Relaxed structures: Fm-3m KI(100) on Pnma Ca2Si(001)

3 cells of KI(100) on 2 of Ca2Si(001), with [011] along [010]; the film is strained by +2.0% and −3.0% in the plane and +0.3% along its normal. The learned potential PET-MAD placed the film on the substrate, for up to three pairs of terminations. DFT then relaxed up to 6 Å on each side of the interface, with the rest of the substrate held and the rest of the film rigid, and the same atoms of each slab alone.

The interface (40 Ca, 18 I, 18 K and 20 Si atoms), relaxed in r2SCAN+rVV10:
96
Lattice="4.809 0 0 0 15.1796 0 0 0 56" pbc="T T F"
Ca 3.606 3.542 7.233
Ca 3.606 11.131 7.233
Si 1.2 1.941 7.863
Ca 1.194 6.577 7.878
Si 1.2 9.531 7.863
Ca 1.194 14.166 7.878
Ca 3.605 1.074 9.351
Ca 3.605 8.664 9.351
Si 3.599 5.679 9.507
Si 3.599 13.269 9.507
Ca 1.201 3.678 10.256
Ca 1.201 11.268 10.256
Ca 1.206 7.482 11.525
Ca 1.206 15.071 11.525
Si 3.607 1.921 12.197
Si 3.607 9.511 12.197
Ca 3.607 4.967 12.457
Ca 3.607 12.557 12.457
Ca 1.202 2.623 13.81
Ca 1.202 10.213 13.81
Si 1.202 5.669 14.07
Si 1.202 13.259 14.07
Ca 3.607 0.145 14.74
Ca 3.607 7.735 14.74
Ca 3.607 3.94 16.026
Ca 3.607 11.53 16.026
Si 1.202 1.874 16.696
Si 1.202 9.464 16.696
Ca 1.202 6.418 16.956
Ca 1.202 14.008 16.956
Ca 3.607 1.172 18.309
Ca 3.607 8.762 18.309
Si 3.607 5.716 18.569
Si 3.607 13.306 18.569
Ca 1.202 3.65 19.24
Ca 1.202 11.239 19.24
Ca 1.202 7.444 20.525
Ca 1.202 15.034 20.525
Si 3.607 1.921 21.195
Si 3.607 9.511 21.195
Ca 3.607 4.967 21.456
Ca 3.607 12.557 21.456
Ca 1.202 2.623 22.808
Ca 1.202 10.213 22.808
Si 1.202 5.669 23.068
Si 1.202 13.259 23.068
Ca 3.607 0.137 23.744
Ca 3.607 7.69 23.689
Ca 3.608 11.513 24.942
Ca 3.608 3.859 25.15
Si 1.203 9.43 25.667
Si 1.204 1.91 25.837
Ca 1.204 6.434 25.944
Ca 1.204 14.086 25.941
Ca 3.607 8.662 27.226
Si 3.609 13.118 27.418
Ca 3.608 0.955 27.526
Si 3.609 5.67 27.577
Ca 1.205 11.464 27.94
Ca 1.205 4.056 28.232
I 1.212 0.826 30.434
K 3.618 13.202 30.769
K 3.62 7.561 30.864
I 1.216 10.337 30.958
K 3.617 2.988 31.442
I 1.214 5.251 31.436
I 3.629 13.003 34.445
K 1.224 10.417 34.523
K 1.224 0.304 34.616
I 3.628 7.908 34.601
I 3.628 2.793 34.788
K 1.224 5.402 34.78
I 1.224 0.303 38.158
K 3.629 2.833 38.158
I 1.224 5.363 38.158
K 3.629 7.893 38.158
I 1.224 10.423 38.158
K 3.629 12.953 38.158
K 1.224 0.303 41.675
I 3.629 2.833 41.675
K 1.224 5.363 41.675
I 3.629 7.893 41.675
K 1.224 10.423 41.675
I 3.629 12.953 41.675
I 1.23 0.312 45.165
K 3.637 2.842 45.191
I 1.23 5.372 45.165
K 3.637 7.902 45.191
I 1.23 10.432 45.165
K 3.637 12.962 45.191
K 1.229 0.312 48.64
K 1.229 5.372 48.64
K 1.229 10.432 48.64
I 3.631 2.844 48.702
I 3.631 7.904 48.702
I 3.631 12.963 48.702

The strained slab of Fm-3m KI(100) alone (18 I and 18 K atoms), relaxed in r2SCAN+rVV10:
36
Lattice="4.809 0 0 0 15.1796 0 0 0 30.72" pbc="T T F"
I 1.23 0.28 6.575
K 3.637 2.808 6.638
I 1.23 5.34 6.575
K 3.637 7.867 6.638
I 1.23 10.399 6.575
K 3.637 12.927 6.638
K 1.231 0.273 10.086
I 3.633 2.805 10.112
K 1.231 5.333 10.086
I 3.633 7.864 10.112
K 1.231 10.393 10.086
I 3.633 12.924 10.112
I 1.227 0.268 13.601
K 3.632 2.798 13.601
I 1.227 5.328 13.601
K 3.632 7.858 13.601
I 1.227 10.388 13.601
K 3.632 12.918 13.601
K 1.227 0.268 17.118
I 3.632 2.798 17.118
K 1.227 5.328 17.118
I 3.632 7.858 17.118
K 1.227 10.388 17.118
I 3.632 12.918 17.118
I 1.234 0.277 20.607
K 3.641 2.807 20.634
I 1.234 5.337 20.607
K 3.641 7.867 20.634
I 1.234 10.397 20.607
K 3.641 12.927 20.634
K 1.233 0.277 24.083
I 3.635 2.809 24.145
K 1.233 5.337 24.083
I 3.635 7.869 24.145
K 1.233 10.397 24.083
I 3.635 12.929 24.145
